Relaxed structures from a DFT study of an interstitial O2 molecule in amorphous In-Ga-Zn oxide (In:Ga:Zn = 10:1:1)

They can include metastable forms and reference structures, such as a clean host or a free molecule. Learned potentials proposed many of the starting structures, and made any amorphous part.

A periodic cell (Ga6In60O107Zn6, net moment 2 μB), relaxed in r2SCAN:
179
Lattice="13.3438 0 0 0 13.3438 0 0 0 13.3438" pbc="T T T"
In 8.308 6.977 0.139
O 6.016 0.911 0.202
O 3.32 1.613 0.188
In 11.912 1.474 0.292
O 0.403 2.557 0.337
O 4.217 5.923 0.282
O 6.465 9.167 0.327
Ga 11.16 9.267 0.443
O 6.954 5.41 0.531
O 9.297 8.945 0.462
In 3.398 3.857 0.572
O 4.101 11.792 0.731
O 8.09 12.078 0.674
O 1.211 10.655 0.784
O 11.483 11.082 0.84
In 6.667 2.961 1.12
O 12.858 5.11 1.102
Ga 1.761 8.927 1.245
O 10.715 2.893 1.266
In 5.22 10.243 1.597
In 11.122 6.025 1.696
O 11.688 8.093 1.728
O 3.547 8.974 1.653
In 9.956 12.446 1.679
In 4.736 0.192 1.78
Zn 0.286 3.554 1.943
In 5.359 5.833 2.006
In 13.237 11.707 2.046
O 11.979 0.144 2.114
O 5.043 3.755 2.139
O 9.059 6.818 2.212
O 2.17 4.179 2.303
In 9.294 8.799 2.788
O 6.28 1.304 2.852
O 1.33 8.122 2.883
O 5.85 11.893 2.903
O 9.158 0.485 3.029
O 3.229 0.958 3.014
In 9.735 2.506 3.016
O 7.904 3.549 2.978
O 9.415 10.845 2.957
O 10.507 4.748 3.342
O 3.819 6.432 3.336
In 1.706 5.993 3.386
O 12.57 10.371 3.526
O 6.646 6.231 3.569
O 5.465 9.092 3.609
O 0.237 2.712 3.675
In 3.309 8.704 3.749
In 8.561 5.423 3.847
O 13.01 6.111 3.84
In 12.725 8.266 3.751
O 0.731 12.687 3.766
In 2.536 2.809 3.921
In 7.417 13.096 3.859
In 12.482 0.801 4.147
O 3.192 10.771 4.186
In 6.283 2.829 4.295
O 10.716 8.35 4.337
Zn 10.662 10.795 4.391
In 12.22 4.213 4.451
Ga 6.486 7.824 4.463
In 2.752 12.903 4.454
O 8.079 8.677 4.626
O 11.013 2.342 4.685
In 5.309 10.931 4.753
O 4.407 3.518 4.854
O 11.566 12.36 5.146
O 2.013 4.765 5.199
O 2.761 7.474 5.342
In 4.032 5.71 5.372
In 0.09 11.221 5.36
O 7.165 1.164 5.537
O 7.133 11.738 5.562
O 2.538 1.595 5.655
O 0.239 9.079 5.71
O 4.463 12.658 5.738
O 7.445 3.928 5.787
O 8.93 6.268 5.764
Ga 9.519 8.174 5.766
O 5.721 7.085 5.97
O 9.874 10.233 6.145
O 12.972 1.085 6.214
O 1.727 12.219 6.282
O 12.342 4.434 6.503
O 4.722 9.903 6.511
In 3.858 2.825 6.844
Zn 0.852 5.15 6.754
In 8.362 2.254 6.906
In 11.461 2.187 6.971
In 6.96 5.606 6.953
In 1.88 8.24 6.97
In 5.998 13.27 7.03
O 9.905 0.692 7.141
In 10.765 12.135 7.131
In 1.335 0.776 7.206
O 4.673 4.8 7.193
O 10.554 7.688 7.233
In 8.066 10.633 7.171
In 3.375 11.308 7.209
In 10.479 5.556 7.32
In 12.253 8.777 7.367
O 12.526 10.99 7.401
O 10.003 3.494 7.627
O 0.266 7.047 7.57
O 5.47 1.852 7.661
In 5.426 8.473 7.796
O 7.569 8.752 7.859
O 1.987 9.997 8.204
O 3.454 7.673 8.259
O 2.591 1.989 8.39
O 7.045 12.014 8.401
O 1.906 5.011 8.455
O 8.547 5.649 8.462
O 4.385 12.547 8.523
O 6.094 6.641 8.685
O 9.68 11.082 8.71
O 7.772 2.61 8.858
O 12.296 1.88 8.994
In 4.047 5.814 9.009
O 1.23 12.928 9.019
O 11.573 5.524 9.125
In 0.326 10.981 9.255
In 0.276 6.085 9.496
In 7.896 7.423 9.548
O 12.483 9.112 9.463
In 5.769 2.743 9.551
Ga 8.365 4.18 9.604
O 4.907 9.62 9.588
In 3.133 0.283 9.85
O 9.921 0.528 9.94
In 11.555 3.558 9.935
In 2.119 3.412 9.964
O 4.098 3.98 9.986
In 2.928 9.057 9.972
Zn 8.537 12.004 9.974
In 5.656 11.656 10.136
In 10.577 9.71 10.171
O 12.142 12.105 10.232
In 13.207 0.605 10.366
O 0.23 4.109 10.429
O 9.698 7.862 10.43
O 6.796 4.331 10.532
O 1.679 7.384 10.492
O 4.842 1.253 10.641
O 9.58 1.521 10.554
O 9.74 4.405 10.778
O 1.729 1.529 10.956
Zn 10.733 6.314 10.957
O 4.483 6.724 10.994
O 1.355 10.239 11.018
O 7.279 12.963 11.006
O 6.968 10.173 11.06
O 3.761 12.067 11.133
O 12.607 6.46 11.489
O 9.652 11.067 11.501
O 7.182 7.164 11.633
In 0.151 8.453 11.571
In 5.606 8.656 11.645
O 11.643 3.019 12.016
In 5.792 5.353 12.019
O 3.603 9.074 12.094
O 11.795 9.497 12.091
In 11.499 11.936 12.207
In 2.802 6.764 12.318
Ga 4.786 1.637 12.387
O 2.116 4.685 12.377
O 13.165 0.084 12.489
In 13.332 4.527 12.51
In 2.787 11 12.61
O 5.196 3.417 12.739
In 7.996 0.408 12.767
In 9.807 3.726 12.843
In 8.048 10.411 12.814
Zn 1.552 1.262 12.89
O 10.276 0.168 13.082
O 10.065 5.812 13.13
O 8.202 2.476 13.15
O 1.243 7.8 13.275

A periodic cell (Ga6In60O107Zn6, net moment 2 μB), relaxed in HSE06:
179
Lattice="13.3438 0 0 0 13.3438 0 0 0 13.3438" pbc="T T T"
In 8.325 6.977 0.124
O 5.989 0.933 0.219
O 3.295 1.674 0.173
In 11.898 1.477 0.291
O 0.37 2.561 0.339
O 4.233 5.947 0.298
O 6.447 9.213 0.322
O 9.29 8.939 0.444
Ga 11.153 9.275 0.431
O 6.957 5.449 0.522
In 3.41 3.888 0.583
O 4.11 11.799 0.736
O 8.098 12.083 0.664
O 1.235 10.675 0.802
O 11.496 11.089 0.814
In 6.663 2.956 1.127
O 12.84 5.108 1.103
O 10.675 2.864 1.257
Ga 1.773 8.941 1.259
In 5.215 10.256 1.612
In 11.12 6.029 1.679
O 11.663 8.1 1.728
O 3.553 8.992 1.677
In 9.955 12.447 1.674
In 4.748 0.184 1.799
Zn 0.314 3.564 1.938
In 5.366 5.84 2.013
O 11.983 0.132 2.118
O 5.064 3.773 2.132
In 13.234 11.701 2.055
O 9.076 6.822 2.197
O 2.19 4.176 2.323
In 9.335 8.784 2.781
O 6.278 1.312 2.874
O 1.345 8.115 2.887
O 9.475 10.817 2.921
O 5.851 11.899 2.919
O 9.138 0.466 3.03
O 3.241 0.937 3.019
In 9.731 2.481 3.015
O 7.918 3.543 3
O 10.52 4.758 3.324
In 1.723 5.986 3.399
O 3.829 6.428 3.355
O 6.673 6.246 3.542
O 12.604 10.36 3.528
O 5.473 9.097 3.63
O 0.242 2.723 3.674
In 8.579 5.431 3.816
O 13.037 6.111 3.846
In 12.744 8.258 3.752
In 3.321 8.704 3.759
O 0.732 12.684 3.77
In 2.544 2.796 3.921
In 7.403 13.112 3.885
In 12.497 0.799 4.149
O 3.215 10.769 4.188
In 6.291 2.835 4.309
O 10.744 8.372 4.338
In 12.214 4.21 4.436
Zn 10.671 10.786 4.396
In 2.756 12.882 4.447
Ga 6.501 7.821 4.457
O 8.107 8.65 4.603
O 11.026 2.328 4.652
O 4.41 3.505 4.849
In 5.312 10.929 4.768
O 2.026 4.781 5.204
O 11.586 12.348 5.161
In 4.026 5.713 5.384
O 2.794 7.501 5.363
In 0.087 11.209 5.367
O 7.154 1.16 5.562
O 2.547 1.586 5.642
O 7.127 11.735 5.563
O 8.941 6.248 5.742
Ga 9.537 8.154 5.745
O 0.24 9.075 5.723
O 7.407 3.912 5.818
O 4.457 12.645 5.754
O 5.741 7.071 5.961
O 9.846 10.243 6.147
O 12.986 1.125 6.21
O 1.731 12.199 6.272
O 12.325 4.462 6.471
O 4.731 9.909 6.532
Zn 0.833 5.156 6.741
In 3.868 2.814 6.828
In 8.353 2.25 6.915
In 6.973 5.608 6.94
In 11.443 2.158 6.974
In 1.886 8.235 6.981
In 5.981 13.263 7.043
O 9.909 0.669 7.135
In 10.749 12.104 7.13
In 1.343 0.752 7.176
O 4.639 4.795 7.188
O 10.579 7.666 7.197
In 8.053 10.63 7.182
In 3.373 11.3 7.212
In 10.488 5.536 7.311
In 12.262 8.764 7.375
O 12.517 10.977 7.405
O 9.992 3.483 7.549
O 0.279 7.063 7.596
O 5.443 1.831 7.683
In 5.414 8.465 7.803
O 7.541 8.765 7.88
O 1.997 9.987 8.207
O 3.456 7.659 8.274
O 2.582 1.968 8.352
O 1.873 5.005 8.446
O 7.017 12.002 8.399
O 8.549 5.647 8.454
O 4.364 12.531 8.535
O 6.098 6.631 8.666
O 9.666 11.062 8.719
O 7.75 2.634 8.85
O 12.268 1.891 9.014
In 4.061 5.807 9.014
O 1.224 12.921 9.001
O 11.589 5.496 9.112
In 0.329 10.968 9.254
In 0.289 6.083 9.505
In 7.891 7.421 9.532
O 12.477 9.119 9.458
In 5.751 2.746 9.553
Ga 8.343 4.194 9.609
O 4.905 9.603 9.606
In 3.128 0.278 9.849
In 2.095 3.387 9.88
O 9.938 0.542 9.972
In 11.584 3.57 9.969
O 4.062 3.967 9.953
In 2.929 9.047 9.98
Zn 8.494 11.93 10.007
In 5.636 11.654 10.141
In 10.585 9.704 10.178
O 12.157 12.087 10.242
In 13.202 0.589 10.339
O 9.7 7.858 10.386
O 9.556 1.519 10.537
O 0.257 4.113 10.456
O 6.769 4.342 10.526
O 1.683 7.383 10.505
O 4.815 1.279 10.655
O 9.733 4.39 10.765
O 1.716 1.526 10.913
Zn 10.739 6.316 10.921
O 4.484 6.711 11.006
O 1.367 10.229 11.01
O 7.266 12.966 11.017
O 6.96 10.205 11.072
O 3.756 12.077 11.142
O 12.61 6.462 11.472
O 9.66 11.045 11.512
O 7.187 7.196 11.623
In 0.163 8.452 11.576
In 5.614 8.674 11.649
O 11.633 3.053 12.032
In 5.803 5.372 12.032
O 3.618 9.083 12.095
O 11.799 9.466 12.086
In 11.486 11.958 12.201
In 2.811 6.769 12.333
Ga 4.767 1.672 12.398
O 13.127 0.121 12.451
In 13.336 4.544 12.523
O 2.098 4.737 12.466
In 2.806 10.995 12.615
O 5.202 3.443 12.748
In 7.961 0.407 12.777
In 9.795 3.721 12.842
In 8.042 10.415 12.825
Zn 1.535 1.323 12.85
O 10.267 0.169 13.088
O 10.053 5.795 13.131
O 8.186 2.474 13.155
O 1.266 7.834 13.272

A periodic cell (Ga6In60O107Zn6, charge -1, net moment 1 μB), relaxed in r2SCAN:
179
Lattice="13.3438 0 0 0 13.3438 0 0 0 13.3438" pbc="T T T"
O 6.021 0.934 0.226
In 8.346 6.929 0.195
O 6.373 9.413 0.188
In 11.926 1.486 0.318
O 3.319 1.62 0.254
O 0.417 2.591 0.37
O 4.196 5.939 0.368
O 9.235 8.98 0.46
Ga 11.092 9.299 0.459
In 3.376 3.872 0.642
O 6.95 5.358 0.648
O 8.126 12.084 0.639
O 1.208 10.682 0.819
O 4.022 11.878 0.786
O 11.471 11.111 0.871
In 6.692 3.023 1.14
O 12.881 5.148 1.134
O 10.789 2.946 1.297
Ga 1.774 8.968 1.294
In 5.205 10.344 1.597
In 11.12 6.03 1.734
O 11.658 8.121 1.743
O 3.564 9.032 1.703
In 9.922 12.462 1.671
In 4.718 0.26 1.818
Zn 0.275 3.581 1.986
O 11.98 0.177 2.141
In 5.365 5.83 2.083
In 13.225 11.742 2.066
O 5.057 3.747 2.232
O 9.067 6.823 2.258
O 2.168 4.204 2.364
In 9.287 8.815 2.809
O 6.268 1.312 2.901
O 1.35 8.149 2.93
O 5.84 11.923 2.934
In 9.752 2.525 3.007
O 7.928 3.553 2.953
O 9.418 10.863 2.977
O 9.172 0.501 3.063
O 3.224 1.019 3.076
O 10.507 4.772 3.385
In 1.714 6.022 3.444
O 3.826 6.446 3.398
O 6.671 6.27 3.608
O 12.597 10.402 3.55
O 0.241 2.754 3.726
O 5.487 9.1 3.673
In 12.722 8.298 3.765
In 3.339 8.725 3.794
O 0.743 12.724 3.785
O 13.016 6.146 3.882
In 7.42 13.159 3.906
In 2.53 2.856 4.011
In 8.55 5.395 3.968
In 12.484 0.837 4.175
In 6.276 2.9 4.266
O 3.188 10.783 4.288
O 10.731 8.425 4.373
Zn 10.671 10.822 4.401
In 12.208 4.253 4.503
In 2.756 12.94 4.491
Ga 6.506 7.829 4.551
O 11.011 2.378 4.709
O 8.098 8.691 4.668
In 5.333 10.95 4.782
O 4.418 3.543 4.941
O 11.584 12.399 5.154
O 2.02 4.806 5.256
In 4.06 5.727 5.443
O 2.812 7.509 5.406
In 0.103 11.257 5.38
O 7.144 1.259 5.596
O 7.521 4.069 5.629
O 7.139 11.811 5.599
O 2.568 1.63 5.735
O 0.268 9.114 5.741
O 9.053 6.304 5.827
Ga 9.54 8.215 5.814
O 4.478 12.687 5.751
O 5.77 7.04 6.054
O 12.981 1.134 6.244
O 9.876 10.315 6.151
O 1.724 12.273 6.314
O 12.354 4.452 6.557
O 4.779 9.943 6.568
Zn 0.861 5.169 6.819
In 8.367 2.373 6.921
In 3.926 2.818 6.935
In 11.456 2.236 6.993
In 1.891 8.261 7.014
In 6.015 13.288 7.049
O 9.888 0.767 7.112
In 10.767 12.199 7.13
In 6.973 5.504 7.154
In 8.084 10.681 7.2
In 3.366 11.319 7.191
In 1.333 0.827 7.259
O 4.677 4.813 7.272
O 10.583 7.799 7.299
In 10.47 5.653 7.407
In 12.293 8.843 7.403
O 12.543 11.054 7.421
O 0.282 7.072 7.618
O 10.015 3.542 7.733
O 5.478 1.791 7.826
In 5.451 8.457 7.811
O 7.572 8.791 7.787
O 1.988 10.031 8.235
O 3.466 7.71 8.315
O 7.387 3.562 8.362
O 2.605 2.035 8.457
O 1.934 5.048 8.53
O 7.042 12.049 8.454
O 4.366 12.541 8.526
O 8.625 5.958 8.611
O 9.7 11.152 8.701
O 6.108 6.682 8.82
O 12.28 1.875 9.017
In 4.062 5.85 9.076
O 1.249 12.983 9.062
O 11.602 5.556 9.174
In 0.332 11.046 9.287
O 12.509 9.178 9.498
O 8.489 0.884 9.595
In 0.293 6.106 9.552
O 4.902 9.63 9.639
In 5.849 2.8 9.656
Ga 8.308 4.491 9.698
In 7.883 7.745 9.693
In 3.173 0.327 9.871
In 11.536 3.563 9.928
Zn 8.584 12.178 9.949
In 2.909 9.099 10.015
In 2.156 3.46 10.056
O 4.152 4.013 10.062
In 5.604 11.582 10.077
In 10.585 9.766 10.177
O 12.159 12.184 10.263
In 13.231 0.666 10.418
O 0.227 4.108 10.458
O 1.677 7.42 10.545
O 9.774 7.913 10.532
O 7.948 1.532 10.621
O 4.915 1.25 10.695
O 6.908 4.216 10.825
O 9.758 4.392 10.791
O 7.275 9.57 10.785
O 1.774 1.561 11.017
Zn 10.757 6.339 10.984
O 4.468 6.726 11.076
O 1.342 10.278 11.058
O 3.74 12.069 11.13
O 7.154 12.259 11.351
O 12.63 6.478 11.54
O 9.697 11.169 11.454
In 0.141 8.49 11.621
In 5.6 8.592 11.672
O 7.166 7.036 11.788
O 11.644 2.986 12.01
In 5.782 5.357 12.119
O 3.595 9.102 12.12
O 11.796 9.552 12.13
In 11.524 11.967 12.234
Ga 4.771 1.654 12.436
O 2.119 4.696 12.403
In 2.786 6.784 12.38
O 13.221 0.097 12.543
In 13.319 4.527 12.539
In 7.999 10.491 12.605
In 2.773 11.038 12.635
In 7.953 0.403 12.72
O 5.148 3.432 12.821
In 9.809 3.691 12.847
Zn 1.557 1.256 12.951
O 10.303 0.207 13.067
O 10.088 5.772 13.167
O 8.264 2.429 13.298
O 1.245 7.84 13.328

A periodic cell (Ga6In60O107Zn6, charge -1, net moment 1 μB), relaxed in HSE06:
179
Lattice="13.3438 0 0 0 13.3438 0 0 0 13.3438" pbc="T T T"
O 8.259 2.437 0.014
O 6.008 0.955 0.226
O 3.308 1.671 0.226
In 8.35 6.92 0.198
O 6.359 9.446 0.188
In 11.927 1.48 0.321
O 0.393 2.599 0.366
O 4.214 5.961 0.386
O 9.229 8.964 0.446
Ga 11.084 9.298 0.451
In 3.381 3.901 0.646
O 8.14 12.078 0.624
O 6.95 5.369 0.658
O 1.242 10.705 0.833
O 4.034 11.89 0.781
O 11.492 11.105 0.851
O 12.861 5.154 1.134
In 6.689 3.047 1.153
O 10.775 2.915 1.29
Ga 1.796 8.987 1.305
In 5.2 10.363 1.6
In 11.106 6.027 1.715
O 11.632 8.116 1.746
O 3.582 9.044 1.723
In 9.929 12.446 1.67
In 4.727 0.262 1.816
Zn 0.287 3.593 1.976
O 11.996 0.164 2.148
In 5.365 5.835 2.099
In 13.233 11.739 2.071
O 5.071 3.761 2.239
O 9.069 6.826 2.255
O 2.18 4.204 2.378
In 9.312 8.799 2.803
O 6.251 1.314 2.922
O 1.371 8.139 2.928
O 9.465 10.83 2.944
O 5.84 11.921 2.94
In 9.748 2.493 2.989
O 7.937 3.537 2.994
O 9.147 0.477 3.052
O 3.231 0.999 3.071
O 10.515 4.77 3.352
O 3.829 6.441 3.421
In 1.725 6.015 3.457
O 12.65 10.389 3.541
O 6.688 6.269 3.6
O 0.237 2.768 3.72
O 5.497 9.091 3.715
In 12.745 8.292 3.754
In 3.356 8.722 3.804
O 0.747 12.725 3.79
O 13.04 6.149 3.901
In 7.4 13.171 3.918
In 2.523 2.837 3.989
In 8.563 5.389 3.953
In 12.49 0.832 4.175
In 6.268 2.908 4.272
O 3.215 10.785 4.252
O 10.768 8.495 4.374
Zn 10.682 10.797 4.401
In 12.188 4.25 4.487
In 2.761 12.914 4.473
Ga 6.519 7.811 4.566
O 11.011 2.363 4.676
O 8.127 8.646 4.662
In 5.329 10.949 4.791
O 4.408 3.543 4.933
O 11.601 12.38 5.149
O 2.035 4.822 5.269
O 2.837 7.537 5.43
In 0.099 11.247 5.379
In 4.046 5.734 5.459
O 7.135 1.27 5.604
O 7.12 11.819 5.601
O 2.547 1.619 5.701
O 7.486 4.088 5.658
O 9.178 6.279 5.755
Ga 9.576 8.184 5.782
O 0.261 9.114 5.754
O 4.464 12.678 5.763
O 5.777 7.012 6.063
O 12.981 1.15 6.24
O 9.837 10.352 6.152
O 1.732 12.245 6.299
O 12.34 4.454 6.526
O 4.759 9.944 6.574
Zn 0.826 5.182 6.799
In 8.393 2.385 6.867
In 3.884 2.81 6.886
In 11.456 2.224 7.002
In 1.881 8.269 7.02
In 5.996 13.296 7.045
O 9.896 0.758 7.08
In 10.746 12.177 7.109
In 1.33 0.788 7.224
In 6.888 5.451 7.195
In 8.068 10.688 7.222
In 3.366 11.318 7.208
O 4.651 4.798 7.292
O 10.58 7.804 7.292
In 10.452 5.642 7.396
In 12.286 8.844 7.408
O 12.53 11.051 7.419
O 0.278 7.095 7.636
O 10.006 3.538 7.664
O 5.399 1.786 7.802
In 5.424 8.461 7.817
O 7.52 8.818 7.821
O 1.988 10.028 8.238
O 3.45 7.711 8.327
O 2.574 2.021 8.406
O 7.395 3.439 8.387
O 7.039 12.089 8.448
O 1.888 5.056 8.512
O 4.354 12.539 8.537
O 8.562 5.899 8.575
O 9.691 11.14 8.706
O 6.07 6.683 8.827
O 12.277 1.903 9.033
O 1.242 12.976 9.042
O 11.598 5.528 9.15
In 4.023 5.868 9.097
In 0.324 11.036 9.283
O 12.492 9.191 9.492
In 5.731 2.849 9.591
In 0.28 6.12 9.556
O 4.883 9.649 9.636
Ga 8.293 4.428 9.691
In 7.853 7.731 9.682
O 8.898 0.863 9.81
In 3.168 0.326 9.867
In 2.09 3.431 9.948
In 11.54 3.569 9.962
In 2.903 9.103 10.025
Zn 8.594 12.182 9.964
O 4.059 4.029 10.053
In 5.602 11.588 10.075
In 10.576 9.758 10.178
O 12.17 12.168 10.275
In 13.22 0.647 10.392
O 0.231 4.133 10.481
O 9.754 7.902 10.46
O 1.678 7.42 10.555
O 4.902 1.295 10.688
O 8.446 1.526 10.835
O 6.844 4.199 10.775
O 9.741 4.407 10.784
O 7.256 9.548 10.803
Zn 10.744 6.343 10.945
O 1.757 1.564 10.965
O 1.347 10.276 11.049
O 4.465 6.723 11.101
O 3.741 12.096 11.139
O 7.142 12.272 11.341
O 12.615 6.493 11.517
O 9.701 11.143 11.468
In 0.15 8.494 11.627
In 5.597 8.593 11.693
O 7.163 7.031 11.8
O 11.634 3.02 12.023
In 5.798 5.365 12.13
O 3.606 9.122 12.117
O 11.791 9.516 12.124
In 11.511 11.977 12.232
Ga 4.773 1.692 12.433
In 2.787 6.786 12.4
O 13.202 0.13 12.506
O 2.088 4.754 12.499
In 13.314 4.549 12.551
In 7.99 10.492 12.6
In 2.791 11.046 12.63
In 7.948 0.403 12.751
O 5.151 3.462 12.835
In 9.799 3.674 12.845
Zn 1.548 1.314 12.905
O 10.321 0.19 13.105
O 10.064 5.748 13.179
O 1.267 7.878 13.324

A periodic cell (Ga6In60O107Zn6, charge -2), relaxed in r2SCAN:
179
Lattice="13.3438 0 0 0 13.3438 0 0 0 13.3438" pbc="T T T"
In 8.348 6.906 0.179
O 6.364 9.402 0.188
O 6.048 0.964 0.292
In 11.918 1.479 0.31
O 3.314 1.617 0.259
O 4.186 5.926 0.338
O 0.407 2.578 0.355
O 9.22 8.973 0.467
Ga 11.08 9.296 0.465
In 3.378 3.858 0.623
O 6.952 5.326 0.606
O 8.12 12.116 0.599
O 1.206 10.679 0.809
O 4.033 11.892 0.786
O 11.459 11.105 0.878
In 6.712 3.057 1.101
O 12.883 5.13 1.108
O 10.739 2.923 1.253
Ga 1.765 8.96 1.277
In 5.212 10.354 1.597
In 11.125 6.011 1.706
O 11.687 8.105 1.718
O 3.55 9.055 1.703
In 9.889 12.466 1.668
In 4.749 0.259 1.867
Zn 0.276 3.569 1.969
In 5.345 5.826 2.05
In 13.219 11.749 2.047
O 11.973 0.179 2.143
O 5.052 3.74 2.195
O 9.126 6.82 2.228
O 2.161 4.201 2.346
In 9.25 8.817 2.799
O 7.915 3.531 2.901
O 1.344 8.137 2.912
O 5.851 11.925 2.939
In 9.747 2.538 3.007
O 9.402 10.866 2.976
O 9.171 0.505 3.085
O 3.196 1.016 3.063
O 6.225 1.28 3.074
O 10.485 4.737 3.347
In 1.692 6.017 3.419
O 3.81 6.439 3.378
O 6.729 6.484 3.385
O 12.63 10.399 3.526
O 0.219 2.758 3.71
In 12.712 8.299 3.736
O 5.455 9.159 3.673
In 3.316 8.744 3.79
O 0.733 12.727 3.774
In 8.504 5.428 3.914
O 12.984 6.147 3.852
In 2.512 2.852 4.001
In 7.448 13.191 4.006
In 12.467 0.821 4.169
In 6.296 2.918 4.337
O 3.139 10.789 4.341
O 10.733 8.526 4.362
Zn 10.663 10.802 4.4
In 12.179 4.254 4.483
Ga 6.481 7.877 4.52
In 2.723 12.973 4.509
O 11.002 2.364 4.716
O 8.101 8.689 4.674
In 5.305 10.988 4.784
O 4.371 3.527 4.933
O 1.975 4.817 5.237
O 11.588 12.362 5.166
O 7.288 4.406 5.4
In 4.037 5.723 5.409
O 2.801 7.517 5.389
In 0.113 11.236 5.362
O 7.111 11.832 5.636
O 2.515 1.638 5.741
O 9.218 6.302 5.737
O 0.255 9.094 5.732
O 4.452 12.718 5.747
O 7.247 1.318 5.761
Ga 9.558 8.22 5.805
O 5.732 7.075 6.001
O 12.967 1.13 6.216
O 9.836 10.341 6.168
O 1.692 12.287 6.325
O 12.313 4.43 6.543
O 4.787 9.983 6.582
Zn 0.836 5.156 6.813
In 3.869 2.842 6.943
In 11.455 2.244 6.969
In 1.882 8.253 7.005
In 6.893 5.51 7.127
In 5.968 13.302 7.069
O 4.599 4.842 7.244
In 3.331 11.321 7.182
In 10.799 12.115 7.165
O 9.997 0.677 7.253
In 1.282 0.837 7.287
O 10.558 7.833 7.327
In 8.066 10.701 7.254
In 8.392 2.031 7.439
In 10.446 5.651 7.399
In 12.299 8.819 7.419
O 12.571 11.012 7.43
O 0.277 7.056 7.608
O 5.378 1.781 7.847
In 5.431 8.462 7.797
O 7.546 8.799 7.788
O 10.024 3.475 7.894
O 7.279 3.667 8.2
O 1.975 10.02 8.233
O 3.45 7.709 8.309
O 2.566 2.033 8.468
O 1.914 5.033 8.522
O 7.068 12.129 8.482
O 4.351 12.524 8.522
O 8.607 5.946 8.566
O 9.673 11.148 8.743
O 6.081 6.687 8.796
O 12.386 1.886 8.966
O 11.603 5.551 9.142
In 4.039 5.839 9.066
O 1.246 12.966 9.074
In 0.327 11.033 9.31
In 0.281 6.088 9.547
O 12.488 9.169 9.516
O 7.99 1.71 9.601
Ga 8.32 4.408 9.6
O 4.894 9.626 9.633
In 5.878 2.736 9.658
In 7.875 7.712 9.675
In 3.168 0.331 9.871
In 11.505 3.528 9.873
O 4.16 3.986 10.029
In 2.902 9.095 10.015
Zn 8.598 12.3 9.97
In 2.152 3.458 10.077
In 5.586 11.581 10.072
In 10.545 9.753 10.191
O 12.154 12.183 10.266
In 13.224 0.665 10.424
O 0.208 4.097 10.439
O 8.812 0.867 10.499
O 1.668 7.408 10.534
O 9.761 7.888 10.528
O 4.919 1.206 10.729
O 9.75 4.41 10.748
O 6.933 4.182 10.771
O 7.278 9.525 10.779
O 1.771 1.554 11.026
Zn 10.739 6.307 10.956
O 4.461 6.707 11.057
O 1.332 10.253 11.065
O 3.696 12.043 11.108
O 7.07 12.205 11.384
O 12.615 6.465 11.525
O 9.68 11.166 11.473
In 0.119 8.473 11.612
In 5.6 8.575 11.666
O 7.154 7.011 11.779
O 11.641 2.961 11.969
In 5.793 5.322 12.063
O 3.596 9.088 12.117
O 11.782 9.543 12.134
In 11.508 11.958 12.235
O 2.11 4.673 12.372
In 2.776 6.766 12.358
O 13.226 0.079 12.55
Ga 4.787 1.624 12.468
In 13.3 4.501 12.511
In 7.998 0.41 12.611
In 7.968 10.501 12.593
In 2.779 11.031 12.643
O 5.14 3.422 12.783
In 9.796 3.667 12.78
Zn 1.558 1.236 12.956
O 10.318 0.191 13.093
O 10.085 5.747 13.143
O 8.215 2.441 13.165
O 1.242 7.827 13.314
